Relaxed structures: Li3YP2

In Li3YP2, every P atom was replaced by As or Sb. Each began in the structure of Li3YP2, and the atoms and the lattice relaxed within its symmetry.

Li3YP2 (P-3m1), relaxed in PBEsol (Quantum ESPRESSO):
{"group": "P-3m1", "cell": {"a": 4.069, "c": 6.529}, "sites": [["Li", "1a", 0, 0, 0], ["Li", "2d", "1/3", "2/3", 0.1477], ["P", "2d", "1/3", "2/3", 0.7518], ["Y", "1b", 0, 0, 0.5]]}

Li3YP2 (P-3m1), relaxed in WC (GPAW):
{"group": "P-3m1", "cell": {"a": 4.09, "c": 6.555}, "sites": [["Li", "1a", 0, 0, 0], ["Li", "2d", "1/3", "2/3", 0.1486], ["P", "2d", "1/3", "2/3", 0.7497], ["Y", "1b", 0, 0, 0.5]]}

Li3YP2 (P-3m1), relaxed in mBEEF (VASP):
{"group": "P-3m1", "cell": {"a": 4.069, "c": 6.592}, "sites": [["Li", "1a", 0, 0, 0], ["Li", "2d", "1/3", "2/3", 0.1422], ["P", "2d", "1/3", "2/3", 0.7558], ["Y", "1b", 0, 0, 0.5]]}

Li3YP2 (P-3m1), relaxed in MS2 (VASP):
{"group": "P-3m1", "cell": {"a": 4.075, "c": 6.569}, "sites": [["Li", "1a", 0, 0, 0], ["Li", "2d", "1/3", "2/3", 0.1455], ["P", "2d", "1/3", "2/3", 0.7549], ["Y", "1b", 0, 0, 0.5]]}

Li3YAs2 (P-3m1), relaxed in WC (GPAW):
{"group": "P-3m1", "cell": {"a": 4.213, "c": 6.719}, "sites": [["As", "2d", "1/3", "2/3", 0.7484], ["Li", "1a", 0, 0, 0], ["Li", "2d", "1/3", "2/3", 0.1499], ["Y", "1b", 0, 0, 0.5]]}

Li3YAs2 (P-3m1), relaxed in mBEEF (VASP):
{"group": "P-3m1", "cell": {"a": 4.202, "c": 6.748}, "sites": [["As", "2d", "1/3", "2/3", 0.7542], ["Li", "1a", 0, 0, 0], ["Li", "2d", "1/3", "2/3", 0.1458], ["Y", "1b", 0, 0, 0.5]]}

Li3YAs2 (P-3m1), relaxed in MS2 (VASP):
{"group": "P-3m1", "cell": {"a": 4.204, "c": 6.734}, "sites": [["As", "2d", "1/3", "2/3", 0.7527], ["Li", "1a", 0, 0, 0], ["Li", "2d", "1/3", "2/3", 0.1491], ["Y", "1b", 0, 0, 0.5]]}

Li3YSb2 (P-3m1), relaxed in r2SCAN (VASP):
{"group": "P-3m1", "cell": {"a": 4.533, "c": 7.188}, "sites": [["Li", "1a", 0, 0, 0], ["Li", "2d", "1/3", "2/3", 0.1466], ["Sb", "2d", "1/3", "2/3", 0.749], ["Y", "1b", 0, 0, 0.5]]}

Li3YSb2 (P-3m1), relaxed in WC (GPAW):
{"group": "P-3m1", "cell": {"a": 4.51, "c": 7.07}, "sites": [["Li", "1a", 0, 0, 0], ["Li", "2d", "1/3", "2/3", 0.1517], ["Sb", "2d", "1/3", "2/3", 0.7463], ["Y", "1b", 0, 0, 0.5]]}

Li3YSb2 (P-3m1), relaxed in mBEEF (VASP):
{"group": "P-3m1", "cell": {"a": 4.505, "c": 7.127}, "sites": [["Li", "1a", 0, 0, 0], ["Li", "2d", "1/3", "2/3", 0.1519], ["Sb", "2d", "1/3", "2/3", 0.7518], ["Y", "1b", 0, 0, 0.5]]}

Li3YSb2 (P-3m1), relaxed in MS2 (VASP):
{"group": "P-3m1", "cell": {"a": 4.5, "c": 7.106}, "sites": [["Li", "1a", 0, 0, 0], ["Li", "2d", "1/3", "2/3", 0.1462], ["Sb", "2d", "1/3", "2/3", 0.7497], ["Y", "1b", 0, 0, 0.5]]}

Li3YAs2 (P-3m1), held on the lattice of Li3YP2, relaxed in r2SCAN (VASP):
{"group": "P-3m1", "cell": {"a": 4.101, "c": 6.606}, "sites": [["As", "2d", "1/3", "2/3", 0.7549], ["Li", "1a", 0, 0, 0], ["Li", "2d", "1/3", "2/3", 0.1442], ["Y", "1b", 0, 0, 0.5]]}

Li3YAs2 (P-3m1), held on the lattice of Li3YP2, relaxed in PBEsol (Quantum ESPRESSO):
{"group": "P-3m1", "cell": {"a": 4.069, "c": 6.528}, "sites": [["As", "2d", "1/3", "2/3", 0.7539], ["Li", "1a", 0, 0, 0], ["Li", "2d", "1/3", "2/3", 0.1472], ["Y", "1b", 0, 0, 0.5]]}

Li3YAs2 (P-3m1), held on the lattice of Li3YP2, relaxed in WC (GPAW):
{"group": "P-3m1", "cell": {"a": 4.091, "c": 6.554}, "sites": [["As", "2d", "1/3", "2/3", 0.7518], ["Li", "1a", 0, 0, 0], ["Li", "2d", "1/3", "2/3", 0.1478], ["Y", "1b", 0, 0, 0.5]]}

Li3YAs2 (P-3m1), held on the lattice of Li3YP2, relaxed in mBEEF (VASP):
{"group": "P-3m1", "cell": {"a": 4.069, "c": 6.591}, "sites": [["As", "2d", "1/3", "2/3", 0.7573], ["Li", "1a", 0, 0, 0], ["Li", "2d", "1/3", "2/3", 0.1439], ["Y", "1b", 0, 0, 0.5]]}

Li3YAs2 (P-3m1), held on the lattice of Li3YP2, relaxed in MS2 (VASP):
{"group": "P-3m1", "cell": {"a": 4.077, "c": 6.569}, "sites": [["As", "2d", "1/3", "2/3", 0.756], ["Li", "1a", 0, 0, 0], ["Li", "2d", "1/3", "2/3", 0.1449], ["Y", "1b", 0, 0, 0.5]]}
